Relaxed structures from a DFT study of a regular Ga-O bond near the interface of amorphous Al2O3 on amorphous InGa3Zn2O8

They can include metastable forms and reference structures, such as a clean host or a free molecule. Learned potentials proposed many of the starting structures, and made any amorphous part.

A reaction's end (Al52Ga30H2In10O159Zn20), relaxed in r2SCAN:
273
Lattice="11 0 0 0 11 0 0 0 25.3497" pbc="T T T"
O 8.012 9.309 0.146
Ga 8.338 3.893 0.174
O 0.318 9.851 0.268
In 2.507 3.856 0.392
O 5.519 7.043 0.621
Zn 3.537 0.754 0.664
Ga 9.619 9.045 0.892
Zn 8.115 0.883 1.046
Ga 5.519 5.166 0.966
Ga 3.429 7.204 0.98
O 5.759 3.189 1.199
O 8.935 5.343 1.242
O 3.643 5.359 1.249
In 10.959 6.155 1.248
O 1.527 7.667 1.19
O 5.709 9.443 1.249
H 4.72 9.505 1.247
H 5.977 10.402 1.293
O 8.959 2.713 1.556
O 0.338 0.947 1.744
O 2.936 2.299 1.714
Zn 10.962 2.825 1.693
O 3.292 10.164 1.766
Zn 1.46 9.6 1.881
O 6.542 0.549 2.208
O 9.056 10.524 2.164
O 9.874 7.761 2.324
O 0.658 4.447 2.392
Ga 6.048 2.214 2.683
O 5.992 5.502 2.81
Zn 8.295 6.371 2.803
O 3.907 7.804 2.751
Ga 10.356 0.33 3.215
Zn 8.785 3.679 3.235
O 7.276 7.943 3.188
Ga 5.602 7.293 3.319
In 7.302 9.975 3.43
Ga 2.81 2.025 3.499
Ga 3.807 9.872 3.514
O 0.425 9.784 3.606
O 4.635 2.558 3.898
Zn 4.743 4.617 3.933
O 0.961 6.714 3.902
O 7.314 2.577 3.971
Ga 10.7 8.04 3.967
Ga 1.23 4.814 4.112
O 2.837 0.359 4.175
O 10.024 1.851 4.267
O 8.781 5.218 4.322
Zn 2.806 7.132 4.333
O 5.423 9.779 4.367
O 1.731 2.951 4.61
O 3.08 5.205 4.711
O 8.655 10.688 4.913
O 2.959 8.919 5.05
Ga 8.3 1.536 5.19
O 5.114 7.224 5.152
Zn 1.592 10.333 5.172
Ga 5.468 2.481 5.609
O 5.886 4.286 5.647
O 10.015 7.996 5.639
Zn 10.711 2.888 5.877
O 0.505 4.695 5.864
Ga 4.646 8.86 5.988
O 6.635 1.152 6.079
In 7.82 4.968 6.206
Zn 4.797 5.882 6.438
O 8.765 2.844 6.508
In 2.424 3.881 6.567
Zn 10.732 6.331 6.615
In 9.107 9.576 6.691
O 0.508 10.294 6.697
O 4.027 2.452 6.763
O 4.531 10.46 6.984
O 7.058 9.17 7.174
Ga 6.309 10.832 7.381
O 0.956 2.444 7.457
O 9.176 5.729 7.499
O 1.341 7.055 7.463
O 6.31 6.029 7.662
Zn 1.486 0.566 7.793
O 3.635 5.106 7.77
O 4.21 8.06 7.796
Ga 0.833 8.736 7.774
O 8.826 0.24 8.094
Ga 4.436 1.935 8.475
In 8.046 2.224 8.498
O 10.096 8.829 8.47
O 6.125 1.189 8.688
Zn 2.876 6.714 8.728
Ga 3.856 9.803 8.673
In 6.177 7.837 8.786
O 3.154 0.74 8.907
O 2.009 9.57 8.865
Ga 5.444 4.846 8.954
O 7.12 4.003 9.075
Ga 0.37 2.741 9.224
Zn 8.761 5.137 9.271
O 9.653 3.231 9.546
O 5.498 9.729 9.612
O 0.244 0.873 9.711
O 4.501 3.31 9.681
O 1.612 3.964 9.826
Ga 9.579 10.939 9.801
Ga 9.503 7.91 9.938
O 4.851 6.314 9.975
O 7.776 7.333 9.99
Zn 1.909 0.052 10.377
O 10.052 6.229 10.388
Zn 6.303 0.254 10.564
O 8.206 1.02 10.568
O 2.075 6.941 10.61
Ga 3.075 3.356 10.836
O 9.805 9.482 10.993
In 0.736 5.398 11.205
O 3.01 9.796 11.29
O 2.446 1.748 11.502
In 9.166 2.602 11.688
Zn 7.864 6.315 11.747
Ga 4.456 6.368 11.782
Ga 2.2 8.294 11.891
O 5.314 1.03 12.048
O 3.531 4.683 12.05
O 0.005 3.538 12.071
O 8.2 4.459 12.13
O 6.098 6.902 12.42
Zn 3.683 0.153 12.514
O 10.292 1.041 12.804
Ga 1.067 1.536 12.778
Ga 9.867 9.125 12.854
O 3.506 7.485 12.969
O 8.521 7.847 12.965
O 0.642 8.345 12.995
O 0.663 5.66 13.302
Ga 6.19 1.861 13.399
O 1.976 0.041 13.478
Ga 6.761 8.245 13.546
O 8.035 2.106 13.613
O 5.993 3.674 13.661
Zn 4.113 4.125 13.77
Al 7.831 4.096 13.822
O 6.582 10.042 13.768
Al 0.169 4.07 13.856
O 1.386 2.782 14.029
Al 0.724 7.082 14.282
O 9.72 10.027 14.449
Ga 9.452 0.941 14.58
O 9.539 4.019 14.583
O 7.511 5.615 14.778
Al 3.77 7.517 14.813
O 4.22 5.713 15.001
O 5.528 1.361 15.109
O 5.786 7.621 15.089
O 3.416 9.317 15.088
Al 2.046 10.479 15.126
O 2.12 6.834 15.271
O 10.358 7.292 15.34
Al 6.494 10.844 15.309
O 3.325 3.439 15.51
Al 5.894 5.797 15.617
Al 8.794 6.5 15.721
Al 1.519 2.517 15.806
O 0.854 4.308 15.837
Al 2.557 5.147 15.844
O 8.083 0.379 15.909
O 10.572 1.912 15.87
O 2.341 0.96 16.029
Al 9.982 9.006 15.964
O 0.721 9.665 16.023
O 8.293 8.223 16.08
Al 4.83 2.702 16.16
Al 9.848 3.568 16.371
O 5.861 4.132 16.469
O 5.781 9.807 16.515
Al 6.631 8.22 16.742
Al 4.116 9.367 16.742
O 9.044 5.188 16.919
O 8.155 2.875 16.952
O 4.108 7.651 17.012
O 6.742 6.377 17.17
Al 7.377 4.429 17.36
Al 8.039 1.213 17.478
O 2.65 5.308 17.591
O 2.96 10.211 17.641
O 4.4 1.952 17.656
O 1.635 2.584 17.752
Al 1.213 9.641 17.755
Al 2.772 1.039 17.906
Al 2.93 6.981 18.135
O 10.262 9.135 18.075
O 10.414 3.484 18.182
O 1.476 7.973 18.215
O 6.622 0.61 18.336
Al 1.277 4.349 18.336
O 9.453 0.832 18.472
Al 0.014 1.817 18.52
O 6.939 8.541 18.469
O 0.986 0.23 18.566
O 0.207 5.746 18.571
Al 9.554 5.07 18.95
Al 7.333 6.836 18.936
Al 10.837 7.45 18.939
O 7.609 4.784 19.081
O 9.082 6.878 19.079
Al 5.229 1.554 19.206
Al 9.543 10.262 19.331
Al 6.464 10.047 19.412
O 4.789 9.357 19.615
O 3.481 0.953 19.662
O 3.517 6.805 19.77
O 6.071 2.9 20.123
O 1.955 4.254 20.059
O 6.016 6.421 20.053
O 0.556 1.909 20.239
O 8.061 10.117 20.231
Al 1.076 0.163 20.466
Al 6.22 4.694 20.523
O 5.785 0.453 20.624
Al 4.978 7.827 20.6
O 2.193 9.758 20.579
O 9.877 4.709 20.674
O 0.28 7.516 20.658
Al 3.876 10.482 20.666
Al 3.015 5.495 20.817
O 10.539 10.317 20.753
Al 1.377 3.048 21.241
O 4.434 4.56 21.338
Al 6.657 1.807 21.479
Al 0.106 5.867 21.54
Al 1.828 8.159 21.511
O 6.367 8.576 21.497
O 1.876 6.257 21.928
O 3.682 8.212 21.865
Al 7.699 9.556 21.884
O 8.333 2.338 21.99
O 7.252 4.887 22.032
Al 8.943 4.247 22.148
O 1.077 0.405 22.271
O 2.751 2.452 22.253
O 0.499 3.997 22.404
O 3.996 10.937 22.479
Al 4.207 3.39 22.646
Al 10.716 10.149 22.573
O 9.81 6.074 22.742
O 9.19 9.046 22.709
O 7.176 0.088 22.841
O 5.691 2.442 22.838
Al 2.559 0.82 23.026
O 0.927 8.827 23.025
O 5.013 6.306 23.311
Al 8.497 1.296 23.445
Al 6.618 5.786 23.455
Al 4.297 7.857 23.455
Al 5.449 10.789 23.536
Al 9.246 7.478 23.594
O 10.022 0.461 23.896
O 9.334 3.828 23.943
O 5.473 9.096 24.035
Al 0.09 3.956 24.073
O 7.582 7.122 24.098
O 4.093 3.474 24.416
O 2.972 7.957 24.635
O 2.145 0.554 24.686
Al 5.754 2.579 24.75
O 7.593 1.967 24.832
O 6.67 4.55 24.805
Al 1.143 8.33 24.752
O 5.134 0.86 24.912
O 0.973 5.141 25.022
O 10.381 7.628 24.974
O 0.547 2.577 25.089
Al 0.437 0.714 25.215
Al 6.593 8.305 25.22

A reaction's end (Al52Ga30H2In10O159Zn20), relaxed in r2SCAN:
273
Lattice="11 0 0 0 11 0 0 0 25.3497" pbc="T T T"
Ga 8.349 3.897 0.235
O 0.337 9.882 0.243
In 2.467 3.837 0.419
O 5.457 6.893 0.381
Zn 7.641 0.353 0.749
Zn 3.607 0.693 0.696
Ga 9.643 9.098 0.875
Ga 3.314 7.204 1.049
Ga 5.486 5.064 1.075
O 5.785 3.173 1.227
O 8.877 5.449 1.209
O 1.472 7.697 1.191
O 3.614 5.35 1.265
In 10.915 6.167 1.264
H 5.381 9.39 1.527
O 8.963 2.781 1.594
O 0.328 0.949 1.729
O 2.963 2.266 1.696
Zn 10.914 2.826 1.688
O 6.173 8.846 1.677
O 3.336 10.098 1.745
Zn 1.466 9.691 1.877
O 8.992 10.501 2.121
O 6.359 0.424 2.232
O 0.705 4.437 2.338
O 9.832 7.801 2.3
Ga 6.058 2.125 2.681
O 6.005 5.631 2.799
O 3.9 7.737 2.755
Zn 8.26 6.325 2.882
Ga 10.27 0.347 3.154
Zn 8.793 3.596 3.3
Ga 5.657 7.47 3.422
In 7.303 9.882 3.402
Ga 2.829 2.04 3.49
Ga 3.787 9.857 3.502
O 0.383 9.819 3.568
O 7.431 7.817 3.761
O 4.638 2.61 3.873
Zn 4.781 4.692 3.946
O 0.931 6.703 3.85
Ga 10.686 8.058 3.941
O 7.269 2.53 4.004
Ga 1.215 4.797 4.082
O 2.868 0.365 4.16
O 9.981 1.85 4.246
Zn 2.795 7.099 4.332
O 5.392 9.598 4.345
O 8.833 5.141 4.352
O 1.689 2.914 4.588
O 3.051 5.153 4.684
O 8.643 10.668 4.896
O 2.877 8.921 5.028
Zn 1.55 10.377 5.118
Ga 8.284 1.494 5.207
O 4.933 7.171 5.178
Ga 5.497 2.495 5.565
O 5.91 4.306 5.638
O 10.104 8.021 5.657
O 0.503 4.688 5.843
Zn 10.707 2.878 5.855
Ga 4.527 8.818 6.012
O 6.609 1.123 6.073
In 7.843 4.969 6.213
O 8.758 2.823 6.509
In 2.43 3.873 6.529
Zn 4.806 5.842 6.485
Zn 10.747 6.324 6.595
O 4.054 2.462 6.737
In 9.084 9.556 6.669
O 0.514 10.327 6.679
O 4.498 10.432 6.982
O 7.061 9.163 7.215
O 0.962 2.447 7.444
Ga 6.277 10.809 7.364
O 9.189 5.747 7.506
O 1.335 7.062 7.467
O 6.32 6.02 7.688
Ga 0.826 8.754 7.727
Zn 1.514 0.573 7.764
O 3.615 5.083 7.788
O 4.182 8.049 7.834
O 8.842 0.242 8.073
Ga 4.441 1.94 8.451
In 8.047 2.204 8.492
O 10.097 8.853 8.465
O 6.12 1.171 8.677
Zn 2.854 6.7 8.72
Ga 3.839 9.8 8.698
In 6.172 7.838 8.797
O 3.156 0.752 8.904
O 1.989 9.582 8.852
Ga 5.465 4.835 8.982
O 7.136 3.987 9.092
Ga 0.375 2.736 9.206
Zn 8.78 5.12 9.265
O 9.66 3.228 9.54
O 5.478 9.721 9.632
O 0.237 0.883 9.722
O 4.516 3.297 9.684
O 1.611 3.958 9.83
Ga 9.588 10.92 9.771
Ga 9.51 7.908 9.918
O 4.871 6.303 9.99
O 7.778 7.354 10.004
Zn 1.889 0.051 10.361
O 10.049 6.229 10.393
Zn 6.304 0.253 10.551
O 8.212 1.006 10.556
O 2.08 6.933 10.613
Ga 3.083 3.354 10.825
O 9.817 9.477 10.988
In 0.737 5.393 11.197
O 2.997 9.801 11.279
O 2.454 1.75 11.504
In 9.165 2.593 11.67
Zn 7.875 6.315 11.737
Ga 4.464 6.362 11.787
Ga 2.202 8.293 11.881
O 5.323 1.028 12.048
O 3.536 4.678 12.049
O 0.004 3.531 12.07
O 8.209 4.456 12.133
O 6.107 6.889 12.435
Zn 3.674 0.171 12.488
O 10.294 1.049 12.809
Ga 1.067 1.55 12.77
Ga 9.873 9.123 12.843
O 3.511 7.488 12.965
O 8.533 7.839 12.977
O 0.65 8.346 12.996
O 0.669 5.657 13.301
Ga 6.193 1.864 13.395
O 1.975 0.052 13.474
Ga 6.771 8.243 13.54
O 8.038 2.11 13.615
O 5.995 3.676 13.67
Al 0.164 4.067 13.84
Zn 4.112 4.123 13.768
Al 7.838 4.093 13.822
O 6.595 10.039 13.772
O 1.381 2.788 14.038
Al 0.732 7.08 14.277
O 9.731 10.028 14.442
Ga 9.462 0.944 14.575
O 9.547 4.026 14.59
O 7.518 5.61 14.789
Al 3.772 7.516 14.802
O 4.223 5.714 15.002
O 5.537 1.365 15.112
O 5.79 7.624 15.089
O 3.41 9.316 15.084
Al 2.041 10.483 15.116
O 2.125 6.833 15.272
O 10.37 7.294 15.341
Al 6.505 10.85 15.306
O 3.327 3.44 15.513
Al 5.897 5.797 15.614
Al 8.806 6.502 15.714
Al 1.521 2.517 15.811
Al 2.562 5.149 15.85
O 8.096 0.381 15.909
O 10.578 1.912 15.881
O 0.857 4.306 15.867
O 2.345 0.956 16.035
Al 9.988 9.008 15.95
O 0.726 9.669 16.03
O 8.301 8.222 16.081
Al 4.836 2.706 16.159
Al 9.87 3.58 16.373
O 5.865 4.135 16.474
O 5.784 9.818 16.515
Al 6.629 8.222 16.729
Al 4.117 9.373 16.725
O 9.057 5.199 16.928
O 8.17 2.888 16.952
O 4.124 7.662 17.019
O 6.741 6.382 17.173
Al 7.385 4.438 17.356
Al 8.062 1.226 17.468
O 2.665 5.315 17.599
O 4.403 1.962 17.659
O 2.98 10.212 17.657
O 1.644 2.584 17.76
Al 1.224 9.644 17.76
Al 2.778 1.041 17.907
Al 2.95 6.989 18.142
O 10.275 9.139 18.092
O 10.421 3.489 18.191
O 1.492 7.976 18.224
O 6.633 0.641 18.325
Al 1.291 4.351 18.337
O 9.455 0.831 18.488
Al 0.021 1.82 18.527
O 6.941 8.556 18.454
O 1 0.235 18.571
O 0.224 5.75 18.589
Al 9.563 5.078 18.944
Al 7.345 6.851 18.92
Al 10.846 7.458 18.938
O 7.605 4.798 19.081
O 9.091 6.886 19.071
Al 5.231 1.586 19.21
Al 9.542 10.257 19.345
Al 6.476 10.09 19.357
O 3.492 0.964 19.67
O 4.838 9.368 19.663
O 3.55 6.812 19.776
O 6.058 2.934 20.136
O 1.983 4.249 20.064
O 6.06 6.464 20.089
O 0.568 1.916 20.245
O 8.043 10.069 20.232
Al 1.091 0.169 20.468
Al 6.243 4.722 20.526
O 5.805 0.483 20.614
Al 5.001 7.845 20.636
O 2.212 9.761 20.58
O 9.874 4.723 20.672
O 0.271 7.532 20.662
Al 3.892 10.501 20.673
Al 3.022 5.507 20.818
O 10.541 10.344 20.762
Al 1.388 3.051 21.251
O 4.457 4.629 21.402
Al 6.661 1.829 21.487
Al 0.101 5.876 21.532
Al 1.818 8.167 21.514
O 6.314 8.571 21.686
O 1.869 6.261 21.915
O 3.675 8.201 21.879
Al 7.688 9.562 21.902
O 8.341 2.358 21.986
O 7.28 4.907 22.035
Al 8.969 4.231 22.152
O 1.116 0.407 22.269
O 2.771 2.464 22.261
O 0.48 3.993 22.401
O 4.024 10.925 22.496
Al 10.725 10.175 22.578
Al 4.213 3.411 22.67
O 9.198 9.05 22.686
O 7.188 0.107 22.841
O 5.699 2.467 22.841
O 9.817 6.073 22.753
Al 2.586 0.83 23.042
O 0.929 8.835 23.024
O 5.082 6.403 23.415
Al 8.528 1.338 23.459
Al 6.703 5.779 23.469
Al 4.299 7.982 23.471
Al 9.277 7.498 23.579
Al 5.479 10.811 23.558
O 10.05 0.482 23.861
O 9.321 3.811 23.959
Al 0.082 3.98 24.079
O 7.624 7.143 24.157
O 5.454 9.159 24.231
O 4.106 3.516 24.436
O 2.967 7.938 24.649
O 2.18 0.576 24.701
Al 5.785 2.614 24.752
O 6.675 4.526 24.805
H 5.188 6.566 24.752
Al 1.139 8.348 24.757
O 5.175 0.89 24.915
O 7.593 1.919 24.856
O 0.953 5.174 25.02
O 10.366 7.678 24.971
O 0.57 2.598 25.076
Al 0.459 0.742 25.211
Al 6.677 8.321 25.282
O 8.054 9.479 25.34

A reaction's end (Al52Ga30H2In10O159Zn20), relaxed in r2SCAN:
273
Lattice="11 0 0 0 11 0 0 0 25.3497" pbc="T T T"
O 7.903 9.356 0.088
Ga 8.434 3.732 0.161
O 0.269 9.924 0.246
In 2.579 3.982 0.446
Zn 7.514 0.248 0.704
Zn 3.608 0.758 0.67
O 6.741 6.668 0.793
Ga 9.563 9.093 0.859
Ga 5.657 5.196 1.017
O 3.813 5.617 1.014
O 5.365 8.653 1.005
O 9.102 5.233 1.126
Ga 3.278 7.401 1.116
H 4.866 9.494 1.095
O 5.826 3.227 1.231
In 10.977 6.173 1.224
O 1.438 7.766 1.216
O 9.006 2.692 1.631
O 3.013 2.341 1.69
Zn 10.947 2.869 1.68
O 0.376 0.952 1.755
H 5.953 8.502 1.806
O 3.303 10.146 1.76
Zn 1.393 9.901 1.893
O 8.902 10.518 2.127
O 6.224 0.374 2.21
O 9.712 7.759 2.239
O 0.884 4.448 2.276
Zn 8.046 6.507 2.347
Ga 6.018 2.123 2.658
O 3.801 7.783 2.92
O 5.776 5.497 2.951
Ga 10.198 0.386 3.111
Zn 8.624 3.819 3.118
O 6.953 8.1 3.053
Ga 2.763 1.999 3.46
O 0.261 9.792 3.549
Ga 3.726 9.838 3.544
Ga 5.474 7.206 3.614
In 7.162 10.069 3.576
O 0.798 6.7 3.835
O 4.597 2.49 3.906
O 7.279 2.542 3.926
Ga 10.526 8.04 3.889
Zn 4.594 4.514 4.005
O 2.678 0.317 4.099
Ga 1.182 4.797 4.07
O 8.532 5.395 4.116
O 10.002 1.809 4.301
Zn 2.58 7.165 4.463
O 5.279 9.798 4.503
O 1.718 2.953 4.585
O 2.973 5.253 4.726
O 8.583 10.706 4.944
O 2.819 8.934 5.145
Zn 1.399 10.338 5.106
Ga 8.268 1.569 5.181
O 5.075 7.246 5.394
Ga 5.412 2.444 5.623
O 9.912 8.02 5.591
O 5.824 4.257 5.682
O 0.392 4.683 5.792
Zn 10.667 2.852 5.866
O 6.594 1.131 6.07
In 7.782 5.009 6.061
Ga 4.477 8.89 6.108
O 8.697 2.892 6.486
In 2.335 3.88 6.55
Zn 10.668 6.362 6.543
Zn 4.743 5.794 6.562
In 9.077 9.608 6.706
O 0.41 10.33 6.691
O 3.964 2.451 6.767
O 4.47 10.483 7.097
O 7.043 9.192 7.239
O 0.921 2.425 7.443
O 9.1 5.745 7.412
O 1.273 7.102 7.384
Ga 6.266 10.841 7.412
Zn 1.508 0.55 7.781
O 3.439 5.123 7.768
O 6.273 5.973 7.751
Ga 0.785 8.775 7.75
O 4.132 8.091 7.933
O 8.826 0.284 8.108
Ga 4.416 1.97 8.478
In 8.049 2.259 8.497
O 10.058 8.843 8.473
O 6.118 1.238 8.686
Zn 2.775 6.716 8.708
In 6.146 7.846 8.812
O 1.941 9.669 8.815
Ga 3.822 9.835 8.82
O 3.137 0.8 8.977
Ga 5.566 4.849 9.124
Ga 0.381 2.738 9.22
Zn 8.8 5.157 9.207
O 7.192 3.999 9.278
O 9.678 3.256 9.527
O 4.507 3.353 9.681
O 5.514 9.761 9.663
O 0.22 0.903 9.76
O 1.609 3.962 9.842
Ga 9.568 10.961 9.811
Ga 9.48 7.935 9.949
O 4.882 6.314 10.043
O 7.756 7.357 10.014
O 10.053 6.245 10.34
Zn 1.864 0.096 10.403
Zn 6.328 0.29 10.571
O 8.209 1.049 10.586
O 2.029 6.965 10.584
Ga 3.08 3.379 10.844
O 9.805 9.502 11.002
In 0.713 5.404 11.198
O 3.018 9.801 11.213
O 2.469 1.768 11.529
In 9.174 2.628 11.682
Zn 7.874 6.316 11.747
Ga 4.489 6.37 11.835
Ga 2.21 8.303 11.867
O 5.334 1.043 12.062
O 0.007 3.553 12.084
O 3.546 4.693 12.069
O 8.232 4.48 12.167
Zn 3.696 0.164 12.473
O 6.127 6.891 12.478
O 10.308 1.048 12.816
Ga 1.081 1.534 12.792
Ga 9.886 9.14 12.86
O 3.516 7.514 12.963
O 8.555 7.847 12.976
O 0.664 8.361 12.987
O 0.684 5.673 13.296
Ga 6.218 1.859 13.415
O 2.005 0.021 13.457
O 8.061 2.117 13.631
Ga 6.803 8.248 13.574
O 6.018 3.672 13.68
Zn 4.139 4.114 13.775
Al 7.855 4.098 13.847
O 6.622 10.046 13.786
Al 0.191 4.084 13.864
O 1.409 2.791 14.026
Al 0.754 7.096 14.273
O 9.742 10.031 14.463
Ga 9.473 0.947 14.59
O 9.565 4.04 14.607
O 7.534 5.609 14.816
Al 3.799 7.529 14.819
O 4.248 5.721 14.993
O 5.558 1.36 15.124
O 5.823 7.626 15.117
O 3.468 9.326 15.09
Al 2.088 10.474 15.115
O 2.148 6.845 15.267
O 10.393 7.29 15.34
Al 6.526 10.846 15.327
O 3.354 3.441 15.511
Al 5.914 5.806 15.638
Al 8.837 6.491 15.726
Al 1.546 2.526 15.799
O 0.889 4.32 15.827
Al 2.585 5.155 15.832
O 8.111 0.389 15.925
O 10.603 1.923 15.873
O 2.362 0.964 16.01
Al 10.015 9 15.968
O 0.762 9.648 16.005
O 8.332 8.209 16.098
Al 4.858 2.704 16.165
Al 9.87 3.568 16.383
O 5.877 4.137 16.491
O 5.827 9.805 16.538
Al 6.677 8.22 16.769
Al 4.162 9.367 16.754
O 9.079 5.196 16.948
O 8.179 2.884 16.967
O 4.129 7.649 17.006
O 6.762 6.373 17.205
Al 7.4 4.439 17.373
Al 8.057 1.217 17.498
O 2.683 5.309 17.58
O 2.982 10.212 17.617
O 4.42 1.937 17.652
O 1.672 2.586 17.741
Al 1.244 9.63 17.735
Al 2.793 1.033 17.883
Al 2.957 6.978 18.128
O 10.299 9.132 18.065
O 10.457 3.489 18.182
O 1.508 7.974 18.237
Al 1.332 4.345 18.342
O 6.655 0.614 18.375
O 9.505 0.85 18.448
O 1.026 0.222 18.545
Al 0.058 1.82 18.507
O 6.984 8.53 18.499
O 0.262 5.739 18.606
Al 9.601 5.061 18.952
Al 7.376 6.83 18.961
Al 10.876 7.445 18.969
O 7.635 4.775 19.102
O 9.126 6.865 19.106
Al 5.252 1.536 19.194
Al 9.612 10.292 19.311
Al 6.5 9.979 19.521
O 4.766 9.356 19.559
O 3.469 0.952 19.659
O 3.574 6.785 19.749
O 6.044 2.897 20.147
O 2.06 4.241 20.056
O 6.067 6.426 20.104
O 0.623 1.907 20.216
O 8.146 10.209 20.227
Al 1.174 0.158 20.434
Al 6.273 4.685 20.533
Al 4.997 7.84 20.546
O 5.76 0.435 20.63
O 2.267 9.723 20.609
O 9.925 4.679 20.675
O 0.319 7.479 20.691
O 10.634 10.314 20.715
Al 3.928 10.502 20.654
Al 3.088 5.5 20.834
Al 1.478 3.012 21.222
O 6.422 8.739 21.288
Al 6.679 1.767 21.475
O 4.515 4.655 21.488
Al 0.205 5.782 21.538
Al 1.869 8.136 21.529
O 8.354 2.339 21.91
O 1.946 6.248 21.935
O 3.767 8.095 21.894
Al 7.785 9.607 21.866
O 7.303 4.871 22.025
Al 8.971 4.164 22.104
O 1.156 0.42 22.239
O 2.844 2.421 22.233
O 0.625 3.979 22.379
Al 10.785 10.193 22.537
O 4.032 10.901 22.493
Al 4.257 3.367 22.681
O 9.28 9.071 22.654
O 7.246 0.135 22.798
O 5.723 2.393 22.844
O 9.983 5.964 22.812
Al 2.615 0.81 23.04
O 0.967 8.842 23.026
Al 8.604 1.407 23.433
Al 6.729 5.717 23.499
Al 9.419 7.468 23.462
Al 4.308 7.933 23.53
Al 5.524 10.823 23.497
O 10.093 0.501 23.821
O 5.223 6.498 23.818
O 7.733 7.146 23.778
O 9.396 3.622 23.858
O 5.598 9.12 23.935
Al 0.146 3.992 24.039
O 4.136 3.461 24.442
O 2.177 0.565 24.698
O 6.779 4.365 24.703
O 2.988 8.112 24.709
Al 5.833 2.615 24.754
Al 1.129 8.43 24.781
O 5.232 0.843 24.928
O 7.637 1.86 24.869
O 1.035 5.192 24.979
O 10.371 7.701 24.951
Al 6.71 8.075 24.985
O 0.582 2.622 25.092
Al 0.45 0.783 25.185
